Relaxed structures from a DFT study of 3-hexyne adsorbed on Ru(0001), with a quarter layer of O in hcp hollows (2×2)

They can include metastable forms and reference structures, such as a clean host or a free molecule. Learned potentials proposed many of the starting structures, and made any amorphous part.

A slab (C6H10O4Ru64), relaxed in r2SCAN+rVV10 with the first 32 atoms held:
84
Lattice="10.788 0 0 -5.394 9.3427 0 0 0 31" pbc="T T F"
Ru 0 1.557 5
Ru 2.697 1.557 5
Ru 5.394 1.557 5
Ru 8.091 1.557 5
Ru -1.349 3.893 5
Ru 1.349 3.893 5
Ru 4.045 3.893 5
Ru 6.743 3.893 5
Ru -2.697 6.229 5
Ru 0 6.229 5
Ru 2.697 6.229 5
Ru 5.394 6.229 5
Ru -4.045 8.564 5
Ru -1.349 8.564 5
Ru 1.349 8.564 5
Ru 4.045 8.564 5
Ru 1.349 0.779 7.126
Ru 4.045 0.779 7.126
Ru 6.743 0.779 7.126
Ru 9.44 0.779 7.126
Ru 0 3.114 7.126
Ru 2.697 3.114 7.126
Ru 5.394 3.114 7.126
Ru 8.091 3.114 7.126
Ru -1.349 5.45 7.126
Ru 1.349 5.45 7.126
Ru 4.045 5.45 7.126
Ru 6.743 5.45 7.126
Ru -2.697 7.786 7.126
Ru 0 7.786 7.126
Ru 2.697 7.786 7.126
Ru 5.394 7.786 7.126
Ru -0.004 1.558 9.21
Ru 5.406 1.556 9.201
Ru -2.692 6.21 9.195
Ru 2.702 6.225 9.209
Ru 2.715 1.524 9.281
Ru 8.099 1.519 9.268
Ru -1.314 3.902 9.262
Ru 1.322 3.907 9.268
Ru 4.076 3.897 9.27
Ru 6.715 3.908 9.261
Ru 0.006 6.201 9.265
Ru 5.404 6.2 9.273
Ru -4.006 8.571 9.26
Ru -1.369 8.584 9.268
Ru 1.376 8.573 9.268
Ru 4.022 8.577 9.274
Ru 2.694 3.148 11.289
Ru 8.088 3.113 11.256
Ru 5.405 3.191 11.345
Ru 4.129 5.406 11.344
Ru -0.005 7.787 11.267
Ru 5.38 7.779 11.281
Ru 6.809 0.733 11.362
Ru 9.35 0.737 11.362
Ru 1.387 0.76 11.427
Ru -0.016 3.203 11.352
Ru -1.273 5.405 11.351
Ru 1.256 5.415 11.352
Ru 6.661 5.391 11.354
Ru -2.706 7.819 11.403
Ru 2.688 7.877 11.362
Ru 3.978 0.754 11.46
O -0.103 1.617 12.538
O 5.481 1.598 12.544
O -2.691 6.11 12.521
O 2.701 6.218 12.491
C -3.409 8.816 13.031
C 2.747 0.634 13.125
H 2.185 3.349 13.329
H 5.707 7.546 13.543
H 3.964 3.231 13.71
C -4.381 8.264 14.031
C 2.958 2.997 14.058
C 2.78 1.516 14.339
H -5.013 9.081 14.401
H -3.097 6.706 14.815
H 1.853 1.355 14.902
H 2.762 3.619 14.935
H 3.601 1.17 14.979
C -3.695 7.537 15.187
H -3.035 8.222 15.723
H 6.352 7.154 15.89

A slab (C6H10O4Ru64), relaxed in r2SCAN+rVV10 with the first 32 atoms held:
84
Lattice="10.788 0 0 -5.394 9.3427 0 0 0 31" pbc="T T F"
Ru 0 1.557 5
Ru 2.697 1.557 5
Ru 5.394 1.557 5
Ru 8.091 1.557 5
Ru -1.349 3.893 5
Ru 1.349 3.893 5
Ru 4.045 3.893 5
Ru 6.743 3.893 5
Ru -2.697 6.229 5
Ru 0 6.229 5
Ru 2.697 6.229 5
Ru 5.394 6.229 5
Ru -4.045 8.564 5
Ru -1.349 8.564 5
Ru 1.349 8.564 5
Ru 4.045 8.564 5
Ru 1.349 0.779 7.126
Ru 4.045 0.779 7.126
Ru 6.743 0.779 7.126
Ru 9.44 0.779 7.126
Ru 0 3.114 7.126
Ru 2.697 3.114 7.126
Ru 5.394 3.114 7.126
Ru 8.091 3.114 7.126
Ru -1.349 5.45 7.126
Ru 1.349 5.45 7.126
Ru 4.045 5.45 7.126
Ru 6.743 5.45 7.126
Ru -2.697 7.786 7.126
Ru 0 7.786 7.126
Ru 2.697 7.786 7.126
Ru 5.394 7.786 7.126
Ru 0.004 1.54 9.196
Ru 5.403 1.553 9.209
Ru -2.699 6.227 9.199
Ru 2.712 6.229 9.212
Ru 2.7 1.529 9.272
Ru 8.098 1.53 9.268
Ru -1.324 3.902 9.267
Ru 1.312 3.906 9.261
Ru 4.073 3.902 9.275
Ru 6.72 3.906 9.266
Ru -0.002 6.197 9.279
Ru 5.399 6.191 9.268
Ru -4.013 8.573 9.264
Ru -1.377 8.577 9.268
Ru 1.379 8.573 9.267
Ru 4.018 8.58 9.261
Ru 3.967 0.742 11.345
Ru 2.708 3.11 11.278
Ru 8.095 3.115 11.269
Ru 0.001 7.817 11.288
Ru 5.395 7.784 11.255
Ru 2.714 7.872 11.347
Ru 1.436 0.718 11.355
Ru 6.839 0.735 11.352
Ru 9.367 0.736 11.353
Ru 0.011 3.148 11.406
Ru 5.403 3.205 11.362
Ru -1.282 5.418 11.439
Ru 1.309 5.432 11.439
Ru 4.14 5.403 11.363
Ru 6.681 5.407 11.362
Ru -2.706 7.865 11.351
O 0.004 1.437 12.521
O 5.404 1.546 12.491
O -2.771 6.271 12.541
O 2.807 6.285 12.536
C 0.696 4.149 13.046
C -0.082 5.297 13.124
H -0.609 8.042 13.255
H 2.375 2.916 13.613
H 1.114 7.81 13.81
C 1.639 3.606 14.079
C 0.065 7.648 14.059
C -0.231 6.183 14.327
H 2.232 4.437 14.483
H -1.263 6.076 14.681
H 0.38 1.996 14.798
H -0.183 8.293 14.906
H 0.424 5.825 15.129
C 0.922 2.85 15.199
H 0.206 3.505 15.701
H 1.641 2.498 15.94

A slab (C6H10O4Ru64), relaxed in r2SCAN+rVV10 with the first 32 atoms held:
84
Lattice="10.788 0 0 -5.394 9.3427 0 0 0 31" pbc="T T F"
Ru 0 1.557 5
Ru 2.697 1.557 5
Ru 5.394 1.557 5
Ru 8.091 1.557 5
Ru -1.349 3.893 5
Ru 1.349 3.893 5
Ru 4.045 3.893 5
Ru 6.743 3.893 5
Ru -2.697 6.229 5
Ru 0 6.229 5
Ru 2.697 6.229 5
Ru 5.394 6.229 5
Ru -4.045 8.564 5
Ru -1.349 8.564 5
Ru 1.349 8.564 5
Ru 4.045 8.564 5
Ru 1.349 0.779 7.126
Ru 4.045 0.779 7.126
Ru 6.743 0.779 7.126
Ru 9.44 0.779 7.126
Ru 0 3.114 7.126
Ru 2.697 3.114 7.126
Ru 5.394 3.114 7.126
Ru 8.091 3.114 7.126
Ru -1.349 5.45 7.126
Ru 1.349 5.45 7.126
Ru 4.045 5.45 7.126
Ru 6.743 5.45 7.126
Ru -2.697 7.786 7.126
Ru 0 7.786 7.126
Ru 2.697 7.786 7.126
Ru 5.394 7.786 7.126
Ru 5.397 1.544 9.212
Ru 0.006 1.551 9.209
Ru -2.687 6.233 9.2
Ru 2.69 6.234 9.196
Ru 2.703 1.53 9.276
Ru 8.094 1.526 9.267
Ru -1.32 3.906 9.27
Ru 1.325 3.909 9.27
Ru 4.078 3.912 9.263
Ru 6.719 3.917 9.277
Ru 0.004 6.196 9.265
Ru 5.405 6.203 9.267
Ru -4.019 8.572 9.27
Ru -1.379 8.582 9.267
Ru 1.381 8.576 9.262
Ru 4.023 8.577 9.264
Ru 6.816 0.717 11.348
Ru 2.685 3.106 11.28
Ru 8.115 3.099 11.286
Ru 0.008 3.202 11.345
Ru -0.003 7.786 11.255
Ru 5.392 7.783 11.269
Ru 1.429 0.722 11.362
Ru 3.965 0.723 11.363
Ru 9.361 0.72 11.351
Ru 5.396 3.158 11.437
Ru -1.269 5.415 11.351
Ru 1.259 5.409 11.355
Ru 4.075 5.423 11.403
Ru 6.686 5.41 11.442
Ru -2.702 7.862 11.364
Ru 2.696 7.87 11.351
O 5.4 1.435 12.535
O -0.002 1.555 12.49
O -2.614 6.269 12.54
O 2.601 6.288 12.521
C 4.594 4.324 13.044
C 5.976 4.436 13.125
H 8.614 3.51 13.255
H 2.688 3.474 13.597
H 7.545 2.141 13.812
C 7.935 3.128 14.06
C 3.65 3.772 14.07
C 6.819 4.124 14.328
H 4.075 2.845 14.474
H 7.248 5.069 14.677
H 2.865 5.66 14.788
H 8.616 3.018 14.907
H 6.182 3.74 15.133
C 3.337 4.766 15.19
H 4.256 5.065 15.699
H 2.67 4.312 15.925

A slab (C6H10O4Ru64), relaxed in r2SCAN+rVV10 with the first 32 atoms held:
84
Lattice="10.788 0 0 -5.394 9.3427 0 0 0 31" pbc="T T F"
Ru 0 1.557 5
Ru 2.697 1.557 5
Ru 5.394 1.557 5
Ru 8.091 1.557 5
Ru -1.349 3.893 5
Ru 1.349 3.893 5
Ru 4.045 3.893 5
Ru 6.743 3.893 5
Ru -2.697 6.229 5
Ru 0 6.229 5
Ru 2.697 6.229 5
Ru 5.394 6.229 5
Ru -4.045 8.564 5
Ru -1.349 8.564 5
Ru 1.349 8.564 5
Ru 4.045 8.564 5
Ru 1.349 0.779 7.126
Ru 4.045 0.779 7.126
Ru 6.743 0.779 7.126
Ru 9.44 0.779 7.126
Ru 0 3.114 7.126
Ru 2.697 3.114 7.126
Ru 5.394 3.114 7.126
Ru 8.091 3.114 7.126
Ru -1.349 5.45 7.126
Ru 1.349 5.45 7.126
Ru 4.045 5.45 7.126
Ru 6.743 5.45 7.126
Ru -2.697 7.786 7.126
Ru 0 7.786 7.126
Ru 2.697 7.786 7.126
Ru 5.394 7.786 7.126
Ru -0.005 1.558 9.197
Ru 5.4 1.555 9.219
Ru -2.695 6.215 9.198
Ru 2.706 6.226 9.205
Ru 2.7 1.521 9.283
Ru 8.096 1.522 9.264
Ru -1.316 3.904 9.262
Ru 1.32 3.904 9.265
Ru 4.076 3.901 9.266
Ru 6.714 3.908 9.262
Ru 0.001 6.198 9.267
Ru 5.401 6.202 9.267
Ru -4.019 8.571 9.265
Ru -1.381 8.58 9.28
Ru 1.377 8.578 9.266
Ru 4.024 8.577 9.264
Ru 2.701 3.146 11.285
Ru 8.092 3.115 11.253
Ru -0.012 3.203 11.349
Ru -1.273 5.392 11.348
Ru 1.272 5.405 11.33
Ru 0.027 7.775 11.283
Ru 5.395 7.786 11.268
Ru 2.711 7.88 11.349
Ru 6.832 0.743 11.352
Ru 9.366 0.735 11.355
Ru 1.396 0.759 11.419
Ru 5.41 3.202 11.351
Ru 4.14 5.41 11.35
Ru 6.668 5.408 11.356
Ru -2.688 7.833 11.422
Ru 3.993 0.75 11.484
O -0.097 1.607 12.528
O 5.508 1.615 12.545
O -2.696 6.115 12.527
O 2.699 6.223 12.487
C 2.533 0.705 13.133
C -2.175 8.847 13.134
H 2.202 3.518 13.231
H 0.088 7.148 13.227
H 3.857 3.111 13.876
H 0.57 8.783 13.873
C 2.786 3.049 14.066
C -0.022 7.888 14.063
C 2.327 1.622 14.305
C -1.485 8.21 14.305
H 1.256 1.617 14.534
H -2.027 7.288 14.537
H 2.547 3.71 14.903
H 0.431 7.348 14.899
H 2.846 1.226 15.184
H -1.564 8.858 15.184

The free adsorbate (C6H10), relaxed in r2SCAN+rVV10:
16
C6H10
C 1.849 -1.959 -0.349
C 0.488 -2.091 0.341
C -0.252 -0.84 0.368
C -0.847 0.208 0.379
C -1.543 1.484 0.376
C -0.778 2.575 -0.38
H 1.726 -1.634 -1.382
H 2.372 -2.916 -0.348
H 2.471 -1.224 0.162
H 0.63 -2.449 1.366
H -0.109 -2.855 -0.167
H -2.534 1.354 -0.07
H -1.715 1.805 1.409
H 0.2 2.741 0.072
H -1.333 3.514 -0.36
H -0.624 2.286 -1.419

A slab (C6H10O4Ru64), relaxed in rev-vdW-DF2 with the first 32 atoms held:
84
Lattice="10.8452 0 0 -5.4226 9.3922 0 0 0 31.1643" pbc="T T F"
Ru 0 1.565 5.027
Ru 2.711 1.565 5.027
Ru 5.423 1.565 5.027
Ru 8.134 1.565 5.027
Ru -1.356 3.914 5.027
Ru 1.356 3.914 5.027
Ru 4.066 3.914 5.027
Ru 6.779 3.914 5.027
Ru -2.711 6.262 5.027
Ru 0 6.262 5.027
Ru 2.711 6.262 5.027
Ru 5.423 6.262 5.027
Ru -4.066 8.609 5.027
Ru -1.356 8.609 5.027
Ru 1.356 8.609 5.027
Ru 4.066 8.609 5.027
Ru 1.356 0.783 7.164
Ru 4.066 0.783 7.164
Ru 6.779 0.783 7.164
Ru 9.49 0.783 7.164
Ru 0 3.131 7.164
Ru 2.711 3.131 7.164
Ru 5.423 3.131 7.164
Ru 8.134 3.131 7.164
Ru -1.356 5.479 7.164
Ru 1.356 5.479 7.164
Ru 4.066 5.479 7.164
Ru 6.779 5.479 7.164
Ru -2.711 7.827 7.164
Ru 0 7.827 7.164
Ru 2.711 7.827 7.164
Ru 5.423 7.827 7.164
Ru -0.005 1.567 9.249
Ru -2.709 6.248 9.249
Ru 2.715 1.531 9.331
Ru 8.138 1.532 9.311
Ru 5.428 1.563 9.269
Ru -1.325 3.924 9.31
Ru 1.329 3.925 9.313
Ru 4.096 3.921 9.313
Ru 6.751 3.927 9.309
Ru 0.001 6.232 9.314
Ru 5.428 6.238 9.314
Ru 2.72 6.259 9.255
Ru -4.044 8.616 9.313
Ru -1.386 8.625 9.329
Ru 1.382 8.623 9.312
Ru 4.048 8.621 9.311
Ru 8.135 3.132 11.315
Ru 2.715 3.163 11.345
Ru 0.027 7.817 11.343
Ru 5.423 7.827 11.33
Ru 6.866 0.748 11.411
Ru 9.418 0.74 11.414
Ru -0.011 3.217 11.409
Ru 5.437 3.216 11.41
Ru -1.281 5.423 11.408
Ru 1.281 5.436 11.391
Ru 4.16 5.44 11.409
Ru 6.705 5.439 11.415
Ru 2.724 7.919 11.408
Ru 1.403 0.762 11.478
Ru 4.016 0.755 11.545
Ru -2.703 7.874 11.48
O -0.096 1.614 12.594
O 5.538 1.625 12.612
O -2.712 6.148 12.592
O 2.713 6.257 12.553
C 2.552 0.708 13.197
C -2.183 8.894 13.199
H 2.251 3.531 13.309
H 0.121 7.234 13.311
H 3.89 3.109 14.01
H 0.561 8.867 14.017
C 2.806 3.047 14.168
C -0.027 7.954 14.171
C 2.333 1.617 14.377
C -1.506 8.248 14.378
H 1.25 1.616 14.593
H -2.042 7.306 14.588
H 2.538 3.706 15.009
H 0.411 7.396 15.014
H 2.837 1.204 15.267
H -1.619 8.887 15.271

A slab (C6H10O4Ru64), relaxed in vdW-DF2 with the first 32 atoms held:
84
Lattice="11.1785 0 0 -5.5893 9.6809 0 0 0 32.1222" pbc="T T F"
Ru 0 1.613 5.181
Ru 2.795 1.613 5.181
Ru 5.589 1.613 5.181
Ru 8.384 1.613 5.181
Ru -1.398 4.034 5.181
Ru 1.398 4.034 5.181
Ru 4.191 4.034 5.181
Ru 6.987 4.034 5.181
Ru -2.795 6.455 5.181
Ru 0 6.455 5.181
Ru 2.795 6.455 5.181
Ru 5.589 6.455 5.181
Ru -4.191 8.874 5.181
Ru -1.398 8.874 5.181
Ru 1.398 8.874 5.181
Ru 4.191 8.874 5.181
Ru 1.398 0.807 7.384
Ru 4.191 0.807 7.384
Ru 6.987 0.807 7.384
Ru 9.782 0.807 7.384
Ru 0 3.227 7.384
Ru 2.795 3.227 7.384
Ru 5.589 3.227 7.384
Ru 8.384 3.227 7.384
Ru -1.398 5.647 7.384
Ru 1.398 5.647 7.384
Ru 4.191 5.647 7.384
Ru 6.987 5.647 7.384
Ru -2.795 8.068 7.384
Ru 0 8.068 7.384
Ru 2.795 8.068 7.384
Ru 5.589 8.068 7.384
Ru -0.007 1.616 9.527
Ru -2.793 6.441 9.527
Ru 2.802 6.452 9.533
Ru 2.795 1.572 9.621
Ru 5.592 1.61 9.553
Ru 8.386 1.574 9.598
Ru -1.361 4.049 9.596
Ru 1.366 4.05 9.6
Ru 4.226 4.046 9.601
Ru 6.952 4.05 9.596
Ru 0.003 6.419 9.602
Ru 5.595 6.425 9.603
Ru -4.166 8.882 9.597
Ru -1.438 8.891 9.617
Ru 1.431 8.889 9.6
Ru 4.167 8.888 9.599
Ru 8.385 3.229 11.65
Ru 2.799 3.262 11.668
Ru 0.029 8.057 11.666
Ru 5.588 8.068 11.669
Ru 1.463 0.783 11.843
Ru 7.088 0.76 11.767
Ru 9.694 0.757 11.765
Ru -0.006 3.331 11.764
Ru 5.6 3.33 11.766
Ru -1.304 5.587 11.765
Ru 1.308 5.596 11.757
Ru 4.299 5.598 11.767
Ru 6.899 5.597 11.768
Ru -2.779 8.132 11.847
Ru 2.806 8.176 11.766
Ru 4.122 0.769 11.899
O -0.108 1.666 12.934
O 5.703 1.67 12.949
O -2.795 6.329 12.934
O 2.801 6.451 12.896
C 2.577 0.671 13.645
C -2.327 9.157 13.647
H 2.81 3.528 14.004
H 0.25 7.902 13.997
C 2.303 1.564 14.848
H 0.272 9.46 14.849
H 1.23 1.772 14.875
H 4.152 2.75 14.864
C 3.072 2.9 14.873
H -2.06 7.446 14.888
C -1.692 8.475 14.851
C -0.15 8.454 14.866
H 0.218 7.926 15.748
H 2.543 1.012 15.763
H 2.798 3.484 15.755
H -2.038 8.971 15.764
